Relaxed structures: P63/mmc Zn(10-10) on P3221 SiO2(10-10)

2 cells of Zn(10-10) on 1 of SiO2(10-10), with [0001] along [1-210]; the film is strained by +3.1% and +2.4% in the plane and −2.1% along its normal. The learned potential PET-MAD placed the film on the substrate, for up to three pairs of terminations. DFT then relaxed up to 6 Å on each side of the interface, with the rest of the substrate held and the rest of the film rigid, and the same atoms of each slab alone.

The interface (O30Si15Zn24), relaxed in r2SCAN+rVV10:
69
Lattice="4.874 0 0 0 5.3827 0 0 0 48" pbc="T T F"
O 4.473 4.505 6.889
Si 4.843 3.753 8.14
O 4.135 2.419 8.682
O 1.075 4.196 9.236
O 2.128 1.178 9.826
Si 3.595 1.794 10.072
Si 1.16 5.38 10.348
O 4.555 0.599 10.578
O 3.562 2.972 11.174
O 1.696 4.76 11.731
Si 2.619 3.579 12.334
O 1.676 2.396 12.899
O 3.544 4.193 13.499
O 4.529 1.19 14.068
Si 1.132 1.794 14.293
Si 3.569 0 14.593
O 2.092 0.604 14.819
O 1.107 2.984 15.388
O 4.112 4.779 15.986
Si 0.173 3.588 16.554
O 4.112 2.398 17.122
O 1.107 4.193 17.72
O 2.092 1.19 18.288
Si 3.569 1.794 18.514
Si 1.132 0 18.814
O 4.529 0.604 19.04
O 3.544 2.984 19.609
O 1.675 4.779 20.207
Si 2.61 3.588 20.775
O 1.675 2.398 21.343
O 3.544 4.193 21.941
O 4.529 1.19 22.509
Si 1.132 1.794 22.735
Si 3.573 0.003 23.034
O 2.093 0.601 23.252
O 1.078 2.964 23.849
O 4.144 4.809 24.426
Si 0.119 3.558 25
O 3.946 2.441 25.507
O 1.029 4.032 26.25
O 1.936 1.097 26.474
Si 3.383 1.732 26.836
Si 1.039 5.339 27.222
O 4.376 0.517 27.273
O 3.199 2.708 28.122
Zn 1.739 2.215 29.445
Zn 1.747 4.893 29.466
Zn 4.395 3.439 29.605
Zn 4.331 0.717 30.092
Zn 2.194 0.882 31.644
Zn 2.545 3.59 31.571
Zn 4.637 2.155 32.304
Zn 4.852 4.796 32.3
Zn 2.089 2.206 33.822
Zn 2.269 4.877 33.838
Zn 4.625 0.826 34.57
Zn 4.625 3.518 34.57
Zn 2.188 0.826 36.055
Zn 2.188 3.518 36.055
Zn 4.617 2.171 36.716
Zn 4.617 4.862 36.716
Zn 2.199 2.174 38.369
Zn 2.199 4.865 38.369
Zn 4.643 0.824 38.884
Zn 4.643 3.515 38.884
Zn 2.182 0.829 40.744
Zn 2.182 3.52 40.744
Zn 4.608 2.17 41.135
Zn 4.608 4.861 41.135

The strained slab of P63/mmc Zn(10-10) alone (Zn24), relaxed in r2SCAN+rVV10:
24
Lattice="4.874 0 0 0 5.3827 0 0 0 25.6" pbc="T T F"
Zn 1.837 2.19 7.113
Zn 1.839 4.882 7.112
Zn 4.401 0.844 7.197
Zn 4.402 3.536 7.197
Zn 2.683 0.844 9.233
Zn 2.683 3.536 9.232
Zn 0.106 2.19 9.589
Zn 0.107 4.881 9.587
Zn 2.1 2.19 11.324
Zn 2.096 4.881 11.324
Zn 4.614 0.844 11.969
Zn 4.614 3.536 11.969
Zn 2.177 0.844 13.454
Zn 2.177 3.536 13.454
Zn 4.605 2.189 14.115
Zn 4.605 4.88 14.115
Zn 2.187 2.192 15.768
Zn 2.187 4.883 15.768
Zn 4.631 0.842 16.283
Zn 4.631 3.533 16.283
Zn 2.17 0.847 18.143
Zn 2.17 3.538 18.143
Zn 4.596 2.188 18.534
Zn 4.596 4.879 18.534
